Relaxed structures: Pna21 CdP2(110) on P63/mmc MoSe2(0001)

2 cells of CdP2(110) on 12 of MoSe2(0001), with [001] along [1-210]; the film is strained by +1.5% and −4.0% in the plane and +1.3% along its normal. The learned potential PET-MAD placed the film on the substrate, for up to three pairs of terminations. DFT then relaxed up to 6 Å on each side of the interface, with the rest of the substrate held and the rest of the film rigid, and the same atoms of each slab alone.

The interface (32 Cd, 48 Mo, 64 P and 96 Se atoms), relaxed in r2SCAN+rVV10:
240
Lattice="-4.9649 -8.5995 0 9.9299 -5.733 0 0 0 57.6" pbc="T T F"
Se 3.315 -13.377 7.298
Se -1.65 -10.511 7.298
Se 1.66 -10.511 7.298
Se 4.97 -10.511 7.298
Se -3.305 -7.644 7.298
Se 0.005 -7.644 7.298
Se 3.315 -7.644 7.298
Se 6.625 -7.644 7.298
Se -1.65 -4.778 7.298
Se 1.66 -4.778 7.298
Se 4.97 -4.778 7.298
Se 0.005 -1.911 7.298
Mo 4.968 -12.422 8.953
Mo 0.003 -9.556 8.953
Mo 3.313 -9.556 8.953
Mo 6.623 -9.556 8.953
Mo -1.652 -6.689 8.953
Mo 1.658 -6.689 8.953
Mo 4.968 -6.69 8.953
Mo 8.278 -6.689 8.953
Mo 0.003 -3.823 8.953
Mo 3.313 -3.823 8.953
Mo 6.623 -3.823 8.953
Mo 1.658 -0.956 8.953
Se 1.657 -10.512 10.602
Se 4.967 -10.512 10.602
Se -3.308 -7.646 10.602
Se 0.002 -7.646 10.602
Se 3.312 -7.646 10.602
Se 6.622 -7.646 10.602
Se -1.653 -4.779 10.602
Se 1.657 -4.779 10.602
Se 4.967 -4.779 10.602
Se 8.277 -4.779 10.602
Se 0.002 -1.912 10.602
Se 3.312 -1.913 10.602
Se 4.965 -12.422 13.886
Se 0 -9.555 13.886
Se 3.31 -9.555 13.886
Se 6.62 -9.555 13.886
Se -1.655 -6.688 13.886
Se 1.655 -6.689 13.886
Se 4.965 -6.689 13.886
Se 8.275 -6.688 13.886
Se 0 -3.822 13.886
Se 3.31 -3.822 13.886
Se 6.62 -3.822 13.886
Se 1.655 -0.955 13.886
Mo 1.655 -10.511 15.546
Mo 4.965 -10.511 15.546
Mo -3.31 -7.644 15.546
Mo 0 -7.644 15.546
Mo 3.31 -7.644 15.546
Mo 6.62 -7.644 15.546
Mo -1.655 -4.777 15.546
Mo 1.655 -4.777 15.546
Mo 4.965 -4.777 15.546
Mo 8.275 -4.778 15.546
Mo 0 -1.911 15.546
Mo 3.31 -1.911 15.546
Se 4.965 -12.422 17.205
Se 0 -9.555 17.205
Se 3.31 -9.555 17.205
Se 6.62 -9.555 17.205
Se -1.655 -6.688 17.205
Se 1.655 -6.689 17.205
Se 4.965 -6.689 17.205
Se 8.275 -6.688 17.205
Se 0 -3.822 17.205
Se 3.31 -3.822 17.205
Se 6.62 -3.822 17.205
Se 1.655 -0.955 17.205
Se 1.655 -10.511 20.449
Se 4.965 -10.511 20.449
Se -3.31 -7.644 20.449
Se 0 -7.644 20.449
Se 3.31 -7.644 20.449
Se 6.62 -7.644 20.449
Se -1.655 -4.777 20.449
Se 1.655 -4.777 20.449
Se 4.965 -4.777 20.449
Se 8.275 -4.778 20.449
Se 0 -1.911 20.449
Se 3.31 -1.911 20.449
Mo 4.965 -12.422 22.109
Mo 0 -9.555 22.109
Mo 3.31 -9.555 22.109
Mo 6.62 -9.555 22.109
Mo -1.655 -6.688 22.109
Mo 1.655 -6.689 22.109
Mo 4.965 -6.689 22.109
Mo 8.275 -6.688 22.109
Mo 0 -3.822 22.109
Mo 3.31 -3.822 22.109
Mo 6.62 -3.822 22.109
Mo 1.655 -0.955 22.109
Se 1.655 -10.511 23.768
Se 4.965 -10.511 23.768
Se -3.31 -7.644 23.768
Se 0 -7.644 23.768
Se 3.31 -7.644 23.768
Se 6.62 -7.644 23.768
Se -1.655 -4.777 23.768
Se 1.655 -4.777 23.768
Se 4.965 -4.777 23.768
Se 8.275 -4.778 23.768
Se 0 -1.911 23.768
Se 3.31 -1.911 23.768
Se 1.626 -12.4 27.011
Se 4.916 -12.401 27.016
Se -0.038 -9.529 27.021
Se 3.273 -9.525 27.002
Se 6.582 -9.527 26.996
Se -1.68 -6.679 26.995
Se 1.617 -6.662 27.026
Se 4.931 -6.67 27.009
Se 8.245 -6.665 27.022
Se -0.016 -3.793 27.013
Se 3.272 -3.799 27.018
Se 1.621 -0.945 27.014
Mo -3.341 -7.628 28.649
Mo -1.684 -4.759 28.635
Mo 1.627 -10.484 28.663
Mo 4.924 -10.475 28.658
Mo -0.037 -7.619 28.683
Mo 3.274 -7.623 28.669
Mo 6.591 -7.622 28.666
Mo 1.626 -4.755 28.686
Mo 4.932 -4.755 28.659
Mo 8.227 -4.762 28.684
Mo -0.034 -1.888 28.683
Mo 3.275 -1.891 28.679
Se 1.605 -12.388 30.322
Se 4.94 -12.394 30.302
Se -3.342 -9.522 30.337
Se -0.03 -9.54 30.332
Se 3.278 -9.528 30.327
Se 6.606 -9.545 30.297
Se -1.708 -6.654 30.299
Se 4.933 -6.666 30.312
Se -0.049 -3.811 30.325
Se 3.292 -3.804 30.333
Se 1.624 -6.667 30.353
Se 8.235 -6.678 30.353
Cd 4.985 -13.023 33.143
Cd 7.42 -8.571 33.12
P 1.483 -3.149 33.287
P 4.981 -8.329 33.395
P -0.882 -7.481 33.372
P 2.555 -12.841 33.469
P 2.278 -10.648 33.574
Cd -0.124 -9.939 33.736
P 4.744 -6.144 33.658
Cd 2.314 -5.563 33.766
P -2.817 -7.536 34.336
P -0.405 -3.215 34.335
P 2.794 -2.356 34.891
P 0.342 -6.62 34.982
P 4.969 -9.324 35.357
P 2.863 -9.938 35.548
P 7.475 -5.069 35.48
P -3.115 -9.204 35.739
P 5.343 -5.611 35.667
Cd 6.726 -11.141 35.81
Cd 9.248 -6.849 35.838
P -0.673 -4.877 35.753
Cd 1.383 -8.145 36.733
Cd 3.833 -3.806 36.728
Cd 2.879 -11.853 37.264
Cd 5.349 -7.611 37.264
Cd -2.514 -8.721 38.211
Cd -0.032 -4.421 38.211
P -3.305 -6.269 38.274
P -0.823 -1.97 38.274
P 0.556 -11.361 38.354
P 3.038 -7.062 38.354
P -0.059 -9.265 38.553
P 2.423 -4.966 38.553
P 4.643 -11.983 39.103
P 7.126 -7.683 39.103
P -1.941 -5.31 39.708
P 0.541 -1.01 39.708
P 2.766 -8.032 40.258
P 5.249 -3.732 40.258
P 4.49 -13.633 40.541
P 6.973 -9.333 40.541
P 0.631 -8.543 40.459
P 3.113 -4.243 40.459
Cd 4.458 -9.896 40.601
Cd 6.94 -5.596 40.601
Cd -0.947 -6.77 41.531
Cd 1.536 -2.47 41.531
Cd 0.612 -10.541 42.083
Cd 3.094 -6.241 42.083
Cd 5.144 -13.142 43.015
Cd 7.627 -8.843 43.015
P 4.353 -10.691 43.078
P 6.835 -6.391 43.078
P -1.716 -10.05 43.159
P 0.767 -5.75 43.159
P -2.331 -7.954 43.357
P 0.151 -3.654 43.357
P 2.372 -10.671 43.908
P 4.854 -6.371 43.908
P 5.717 -9.731 44.512
P 8.2 -5.431 44.512
P 0.495 -6.721 45.063
P 2.977 -2.421 45.063
P 2.218 -12.321 45.346
P 4.701 -8.022 45.346
P -1.641 -7.231 45.264
P 0.842 -2.931 45.264
Cd 2.186 -8.584 45.405
Cd 4.669 -4.284 45.405
Cd 6.679 -11.219 46.353
Cd 9.162 -6.92 46.353
Cd -1.725 -9.216 46.885
Cd 0.757 -4.916 46.885
Cd 2.926 -11.765 47.758
Cd 5.408 -7.465 47.758
P 2.076 -9.328 47.855
P 4.559 -5.029 47.855
P -4.034 -8.818 48.022
P -1.552 -4.518 48.022
P 5.35 -12.431 48.22
P 7.832 -8.131 48.22
P 0.084 -9.375 48.668
P 2.566 -5.076 48.668
P 3.371 -8.22 49.246
P 5.853 -3.921 49.246
Cd -0.016 -7.095 49.776
Cd 2.466 -2.795 49.776
P -1.764 -5.339 50.005
P 0.718 -1.039 50.005
P 6.132 -11.947 50.225
P 8.615 -7.647 50.225
P 0.009 -10.863 50.306
Cd 4.739 -9.953 50.251
P 2.491 -6.563 50.306
Cd 7.221 -5.653 50.251

The strained slab of Pna21 CdP2(110) alone (32 Cd and 64 P atoms), relaxed in r2SCAN+rVV10:
96
Lattice="-4.9649 -8.5995 0 9.9299 -5.733 0 0 0 30.24" pbc="T T F"
P -0.959 -7.427 6.604
P 1.523 -3.126 6.603
Cd 4.907 -12.905 6.69
P 2.485 -12.705 6.692
Cd 7.389 -8.607 6.689
P 4.968 -8.405 6.69
P 2.244 -10.513 6.899
P 4.725 -6.213 6.898
Cd -0.151 -9.842 7.151
Cd 2.331 -5.541 7.15
P -2.832 -7.496 7.674
P -0.349 -3.197 7.674
P 0.301 -6.62 8.243
P 2.784 -2.32 8.243
P 4.949 -9.319 8.696
P 7.432 -5.019 8.697
P 2.833 -9.907 8.899
P 5.315 -5.608 8.898
P -3.14 -9.171 9.07
P -0.658 -4.871 9.07
Cd 6.736 -11.103 9.156
Cd 9.219 -6.804 9.155
Cd 1.344 -8.107 10.042
Cd 3.826 -3.808 10.042
Cd 2.847 -11.861 10.562
Cd 5.33 -7.562 10.562
Cd -2.54 -8.7 11.523
Cd -0.058 -4.4 11.523
P -3.332 -6.248 11.586
P -0.849 -1.948 11.586
P 0.53 -11.34 11.667
P 3.012 -7.04 11.667
P -0.086 -9.244 11.865
P 2.397 -4.944 11.865
P 4.617 -11.961 12.416
P 7.099 -7.662 12.416
P -1.968 -5.289 13.02
P 0.515 -0.989 13.02
P 2.74 -8.011 13.571
P 5.223 -3.711 13.571
P 0.604 -8.521 13.772
P 3.087 -4.222 13.772
P 4.464 -13.612 13.854
Cd 4.431 -9.874 13.914
P 6.946 -9.312 13.854
Cd 6.914 -5.574 13.914
Cd -0.973 -6.749 14.844
Cd 1.51 -2.449 14.844
Cd 0.585 -10.52 15.395
Cd 3.068 -6.22 15.395
Cd 5.118 -13.121 16.328
Cd 7.6 -8.822 16.328
P 4.327 -10.67 16.39
P 6.809 -6.37 16.39
P -1.742 -10.029 16.471
P 0.74 -5.729 16.471
P -2.358 -7.933 16.67
P 0.125 -3.633 16.67
P 2.345 -10.65 17.22
P 4.828 -6.35 17.22
P 5.691 -9.71 17.825
P 8.173 -5.41 17.825
P 0.468 -6.699 18.375
P 2.951 -2.4 18.375
P -1.667 -7.21 18.576
P 0.815 -2.91 18.576
P 2.192 -12.3 18.658
Cd 2.16 -8.563 18.718
P 4.675 -8.001 18.658
Cd 4.642 -4.263 18.718
Cd 6.653 -11.198 19.666
Cd 9.136 -6.898 19.666
Cd -1.752 -9.194 20.198
Cd 0.731 -4.895 20.198
Cd 2.899 -11.744 21.071
Cd 5.382 -7.444 21.071
P 2.05 -9.307 21.168
P 4.532 -5.007 21.168
P -4.061 -8.796 21.334
P -1.578 -4.497 21.334
P 5.324 -12.41 21.533
P 7.806 -8.11 21.533
P 0.057 -9.354 21.98
P 2.54 -5.054 21.98
P 3.344 -8.199 22.558
P 5.827 -3.899 22.558
Cd -0.043 -7.074 23.089
Cd 2.44 -2.774 23.089
P -1.79 -5.317 23.318
P 0.692 -1.018 23.318
P 6.106 -11.925 23.538
P 8.588 -7.625 23.538
P -0.018 -10.842 23.619
Cd 4.712 -9.932 23.564
P 2.465 -6.542 23.619
Cd 7.195 -5.632 23.564
